Relaxed point defects in Te13Bi2Mg4Al8 (I-4)

Each is one defect in a periodic cell, named by the atoms that it adds and removes. Nearby atoms may have rearranged, and its site needn't be the most stable one. Unless it was free, the lattice is the bulk crystal's, which may come from another functional.

Br in place of one Te atom (Al16Bi4BrMg8Te25, charge -1), relaxed in r2SCAN+rVV10:
54
Lattice="-9.7463 0 0 0 -9.7463 0 0 0 18.3149" pbc="T T T"
Te -1.86 -5.7 0.068
Te -7.863 -4.05 0.067
Al -5.866 -2.971 1.417
Al -3.835 -6.762 1.462
Mg -7.705 -8.775 1.602
Mg -2.018 -0.985 1.622
Te -8.772 -6.628 2.988
Te -0.89 -3.121 2.97
Te -3.059 -8.643 3.134
Bi -4.79 -4.812 3.106
Te -6.656 -1.108 3.1
Al -8.754 -2.032 4.45
Al -0.962 -7.701 4.468
Al -6.886 -5.747 4.59
Al -2.766 -3.78 4.713
Bi -9.461 -9.62 5.938
Br -6.026 -7.526 6.007
Te -1.777 -5.792 6.105
Te -7.947 -3.924 6.126
Te -3.569 -1.783 6.164
Mg -3.938 -6.876 7.453
Mg -5.784 -2.784 7.499
Al -1.476 -0.832 7.898
Al -8.962 -9.356 8.717
Te -8.999 -6.708 9.072
Te -4.946 -4.904 9.108
Te -0.803 -3.128 9.076
Te -3.149 -8.932 9.172
Te -6.698 -0.861 9.33
Al -1.107 -7.911 10.515
Al -8.743 -1.953 10.59
Mg -2.892 -3.965 10.725
Mg -6.961 -5.864 10.767
Te -3.972 -1.812 12.144
Te -5.814 -7.986 12.158
Te -1.88 -6.037 12.28
Bi -0.051 -0.03 12.253
Te -7.952 -3.805 12.353
Al -3.908 -6.966 13.647
Al -5.89 -2.818 13.633
Al -7.731 -8.765 13.794
Al -2.084 -1.035 13.816
Te -8.651 -6.712 15.194
Bi -4.879 -4.881 15.177
Te -1.109 -3.078 15.183
Te -3.13 -8.875 15.307
Te -6.653 -0.901 15.29
Mg -1.001 -7.752 16.678
Mg -8.771 -2.015 16.682
Al -6.761 -5.897 16.85
Al -2.988 -3.87 16.851
Te -5.666 -7.865 18.224
Te -4.04 -1.86 18.191
Te -9.745 0.001 18.311

Br in place of one Te atom (Al16Bi4BrMg8Te25, atomic moments summing to 0.3 μB), relaxed in r2SCAN+rVV10:
54
Lattice="-9.7463 0 0 0 -9.7463 0 0 0 18.3149" pbc="T T T"
Te -1.878 -5.679 0.058
Te -7.864 -4.102 0.101
Al -3.843 -6.749 1.453
Al -5.887 -2.997 1.453
Mg -7.734 -8.776 1.595
Mg -2.004 -0.976 1.61
Te -8.835 -6.645 2.993
Te -0.883 -3.102 2.997
Te -3.046 -8.636 3.126
Bi -4.859 -4.872 3.143
Te -6.681 -1.104 3.117
Al -0.991 -7.675 4.481
Al -8.721 -2.074 4.485
Al -6.939 -5.881 4.66
Al -2.777 -3.871 4.667
Te -5.973 -7.938 6.012
Te -3.754 -1.818 6.019
Bi -9.732 0 6.013
Te -1.738 -5.779 6.157
Te -7.953 -3.968 6.155
Mg -3.878 -6.903 7.513
Mg -5.838 -2.838 7.557
Al -7.846 -8.731 7.696
Al -1.867 -1.027 7.688
Te -0.805 -3.035 9.027
Te -8.849 -6.752 9.126
Te -4.847 -4.885 9.14
Te -2.989 -8.934 9.223
Te -6.719 -0.785 9.269
Al -1.015 -7.845 10.589
Al -8.716 -1.931 10.568
Mg -6.786 -5.881 10.814
Mg -2.863 -3.832 10.757
Te -4.067 -1.745 12.145
Te -1.77 -5.928 12.248
Bi -0.029 -0.043 12.202
Br -5.624 -7.694 12.263
Te -7.955 -3.813 12.272
Al -3.797 -6.85 13.626
Al -5.936 -2.806 13.644
Al -2.095 -0.998 13.745
Al -8.682 -9.272 14.65
Te -8.615 -6.665 15.141
Te -3.155 -8.821 15.222
Bi -4.898 -4.86 15.179
Te -1.137 -3.021 15.172
Te -6.581 -0.924 15.363
Mg -1.001 -7.708 16.635
Mg -8.759 -2.045 16.714
Al -2.999 -3.839 16.847
Al -6.761 -5.939 16.868
Te -5.657 -7.903 18.232
Te -4.06 -1.865 18.235
Te -0.012 -9.726 18.294

Br in place of one Te atom (Al32Bi8BrMg16Te51, charge +1), relaxed in r2SCAN+rVV10:
108
Lattice="-9.7463 -9.7463 0 9.7463 -9.7463 0 0 0 18.3149" pbc="T T T"
Te -0.021 -9.73 0.014
Te -1.868 -15.405 0.093
Te 1.843 -13.82 0.09
Te -1.866 -5.664 0.093
Te 1.861 -4.054 0.099
Al 3.812 -12.721 1.445
Al -3.84 -6.765 1.442
Al 5.888 -6.731 1.447
Al -5.895 -12.724 1.459
Mg -2.044 -10.709 1.617
Mg 7.718 -10.704 1.608
Mg -7.718 -8.782 1.583
Mg 2.009 -8.753 1.609
Te 0.931 -16.419 3.034
Te -0.913 -12.84 3.001
Te 0.881 -6.629 3.002
Te -0.908 -3.085 3.008
Te -6.687 -10.833 3.149
Te 3.049 -10.846 3.139
Te 6.688 -8.612 3.133
Bi -4.836 -4.852 3.128
Bi 4.859 -4.863 3.144
Te -3.095 -8.632 3.157
Al -1.043 -17.37 4.508
Al 0.981 -11.786 4.484
Al -1.017 -7.674 4.484
Al 1.024 -2.092 4.482
Al 2.775 -15.466 4.593
Al -2.822 -13.586 4.661
Al 2.788 -5.876 4.669
Al -2.79 -3.834 4.69
Te -3.79 -11.541 6.034
Te 5.99 -11.529 6.031
Bi -0.009 -9.729 6.034
Bi 9.735 -9.739 5.972
Te 3.754 -7.924 6.031
Te -1.788 -15.481 6.172
Te 1.753 -13.688 6.181
Br -6.164 -7.647 6.229
Te -1.819 -5.786 6.159
Te 1.744 -3.977 6.169
Mg -5.861 -12.611 7.544
Mg 3.9 -12.559 7.556
Mg -3.89 -6.898 7.58
Mg 5.832 -6.879 7.552
Al -1.887 -10.782 7.698
Al 7.874 -10.762 7.724
Al 1.873 -8.701 7.715
Al -8.019 -8.764 7.789
Te 0.773 -16.463 9.085
Te 4.835 -14.629 9.138
Te -0.806 -12.745 9.086
Te 0.773 -6.725 9.072
Te -0.799 -3 9.077
Te -6.726 -10.512 9.227
Te -3.042 -8.961 9.23
Te 6.73 -8.938 9.236
Te 4.857 -4.865 9.172
Te 3.003 -10.528 9.252
Al -1.062 -17.609 10.642
Al 1.021 -11.609 10.623
Al -1.049 -7.858 10.612
Al 1.015 -1.863 10.626
Mg 2.837 -15.591 10.804
Mg -2.863 -13.637 10.78
Mg 2.833 -5.853 10.775
Mg -2.871 -3.896 10.765
Te -3.984 -11.511 12.159
Te 5.757 -11.516 12.152
Te -5.783 -7.974 12.162
Te 3.963 -7.969 12.163
Te -1.823 -15.713 12.307
Te 1.798 -13.501 12.296
Bi -0.019 -9.735 12.299
Bi 9.737 -9.736 12.309
Te -1.833 -5.972 12.286
Te 1.816 -3.751 12.283
Al -5.885 -12.535 13.659
Al 3.852 -12.533 13.655
Al -3.875 -6.944 13.655
Al 5.867 -6.943 13.659
Al 7.653 -10.753 13.827
Al -2.089 -10.745 13.83
Al -7.677 -8.731 13.837
Al 2.062 -8.726 13.828
Te 1.1 -16.423 15.186
Bi 4.867 -14.61 15.174
Te -1.124 -12.795 15.192
Te 1.104 -6.67 15.187
Bi 4.866 -4.865 15.185
Te -1.121 -3.052 15.192
Te -6.651 -10.637 15.325
Te 3.082 -10.635 15.321
Te -3.113 -8.838 15.322
Te 6.632 -8.846 15.321
Mg -0.992 -17.454 16.7
Mg 0.958 -11.754 16.712
Mg -0.982 -7.714 16.698
Mg 0.97 -2.014 16.708
Al 2.988 -15.631 16.857
Al -3.005 -13.578 16.871
Al 2.987 -5.885 16.87
Al -3.006 -3.842 16.865
Te -4.087 -11.589 18.23
Te 5.661 -11.606 18.244
Te -5.676 -7.868 18.227
Te 4.065 -7.873 18.235
Te -0.012 -19.476 18.313

Br in place of one Te atom (Al16Bi4BrMg8Te25, charge +1), relaxed in HSE06:
54
Lattice="-9.7463 0 0 0 -9.7463 0 0 0 18.3149" pbc="T T T"
Te -1.869 -5.673 0.074
Te -7.873 -4.092 0.078
Al -3.831 -6.782 1.422
Al -5.905 -3.016 1.442
Mg -7.703 -8.821 1.564
Mg -2.014 -0.993 1.603
Te -8.798 -6.704 3.021
Te -0.889 -3.128 2.992
Te -3.058 -8.644 3.128
Bi -4.82 -4.886 3.121
Te -6.676 -1.133 3.133
Al -1.022 -7.666 4.473
Al -8.728 -2.097 4.456
Al -6.965 -5.737 4.581
Al -2.778 -3.855 4.669
Te -3.73 -1.817 6.035
Bi -9.741 -0.009 5.963
Te -1.796 -5.794 6.146
Br -6.168 -7.628 6.245
Te -7.999 -3.968 6.177
Mg -5.835 -2.847 7.53
Mg -3.87 -6.897 7.582
Al -1.838 -1.047 7.705
Al -8.018 -8.773 7.79
Te -8.972 -6.732 9.089
Te -4.895 -4.886 9.134
Te -0.772 -3.005 9.085
Te -3.008 -8.978 9.21
Te -6.72 -0.77 9.216
Al -1.055 -7.882 10.631
Al -8.712 -1.855 10.624
Mg -6.892 -5.858 10.797
Mg -2.86 -3.902 10.758
Te -3.968 -1.777 12.146
Te -5.773 -7.985 12.157
Bi 0.001 -9.741 12.305
Te -1.832 -5.987 12.273
Te -7.912 -3.741 12.269
Al -3.872 -6.955 13.648
Al -5.866 -2.794 13.648
Al -7.661 -8.739 13.83
Al -2.08 -1.016 13.819
Te -8.618 -6.697 15.192
Bi -4.872 -4.876 15.165
Te -1.122 -3.053 15.193
Te -3.097 -8.851 15.298
Te -6.643 -0.906 15.306
Mg -0.974 -7.728 16.687
Mg -8.767 -2.029 16.695
Al -6.734 -5.906 16.854
Al -3.007 -3.85 16.854
Te -5.658 -7.893 18.219
Te -4.078 -1.883 18.249
Te -0.008 -0.007 18.305

Br in place of one Te atom (Al16Bi4BrMg8Te25, atomic moments summing to 0.4 μB), relaxed in HSE06:
54
Lattice="-9.7463 0 0 0 -9.7463 0 0 0 18.3149" pbc="T T T"
Te -1.859 -5.677 0.057
Te -7.859 -4.067 0.077
Al -3.816 -6.751 1.448
Al -5.873 -2.978 1.416
Mg -7.706 -8.785 1.593
Mg -2.004 -0.974 1.613
Te -8.758 -6.644 3.018
Te -0.877 -3.107 2.986
Te -3.012 -8.615 3.133
Bi -4.794 -4.822 3.095
Te -6.66 -1.116 3.108
Al -0.965 -7.636 4.484
Al -8.711 -2.088 4.454
Al -6.868 -5.748 4.597
Al -2.764 -3.816 4.676
Bi -9.574 -9.687 5.929
Br -6.018 -7.515 6.03
Te -1.77 -5.761 6.138
Te -7.949 -3.951 6.15
Te -3.671 -1.813 6.089
Mg -3.919 -6.881 7.465
Mg -5.814 -2.822 7.544
Al -1.678 -0.961 7.704
Al -8.804 -9.28 8.511
Te -3.05 -8.957 9.145
Te -9.028 -6.731 9.1
Te -4.924 -4.916 9.123
Te -0.782 -3.04 9.085
Te -6.71 -0.853 9.346
Al -1.12 -7.866 10.598
Mg -2.886 -3.928 10.727
Al -8.719 -1.943 10.654
Mg -6.936 -5.88 10.777
Te -3.988 -1.805 12.148
Te -5.801 -7.994 12.164
Te -1.894 -6 12.296
Te -7.954 -3.822 12.347
Bi -0.046 -0.013 12.264
Al -5.895 -2.821 13.642
Al -3.917 -6.961 13.664
Al -7.714 -8.763 13.802
Al -2.099 -1.022 13.81
Te -8.63 -6.724 15.207
Bi -4.887 -4.877 15.184
Te -1.129 -3.053 15.189
Te -3.128 -8.869 15.304
Te -6.666 -0.912 15.287
Mg -0.999 -7.746 16.682
Mg -8.776 -2.025 16.693
Al -6.748 -5.908 16.866
Al -3.003 -3.851 16.854
Te -5.651 -7.871 18.243
Te -4.05 -1.852 18.212
Te -9.741 -9.744 18.307

Br in place of one Te atom (Al16Bi4BrMg8Te25, charge -1), relaxed in HSE06:
54
Lattice="-9.7463 0 0 0 -9.7463 0 0 0 18.3149" pbc="T T T"
Te -1.862 -5.687 0.059
Te -7.861 -4.062 0.06
Al -5.871 -2.984 1.413
Al -3.829 -6.747 1.459
Mg -7.712 -8.775 1.601
Mg -2.008 -0.988 1.621
Te -8.77 -6.624 2.987
Te -0.896 -3.13 2.969
Te -3.041 -8.633 3.112
Bi -4.785 -4.807 3.106
Te -6.669 -1.121 3.081
Al -8.757 -2.044 4.439
Al -0.959 -7.691 4.464
Al -6.889 -5.73 4.579
Al -2.762 -3.783 4.716
Bi -9.489 -9.638 5.928
Br -6.022 -7.489 6.004
Te -1.774 -5.791 6.105
Te -7.947 -3.919 6.124
Te -3.56 -1.801 6.182
Mg -3.927 -6.872 7.461
Mg -5.787 -2.781 7.504
Al -1.465 -0.837 7.917
Al -8.957 -9.351 8.707
Te -9.02 -6.71 9.102
Te -4.946 -4.902 9.105
Te -0.789 -3.124 9.094
Te -3.15 -8.95 9.161
Te -6.704 -0.854 9.337
Al -1.126 -7.919 10.514
Al -8.732 -1.954 10.598
Mg -2.895 -3.963 10.72
Mg -6.955 -5.865 10.765
Te -3.97 -1.813 12.147
Te -5.821 -7.989 12.162
Bi -0.048 -0.026 12.241
Te -1.889 -6.035 12.271
Te -7.944 -3.813 12.352
Al -3.906 -6.973 13.639
Al -5.892 -2.813 13.628
Al -7.728 -8.775 13.795
Al -2.086 -1.025 13.809
Te -8.636 -6.728 15.208
Bi -4.88 -4.882 15.164
Te -1.122 -3.056 15.197
Te -3.134 -8.876 15.305
Te -6.65 -0.905 15.292
Mg -1.006 -7.753 16.68
Mg -8.767 -2.014 16.687
Al -6.747 -5.901 16.853
Al -3.001 -3.865 16.852
Te -5.662 -7.861 18.242
Te -4.042 -1.865 18.207
Te 0.001 0.001 18.308
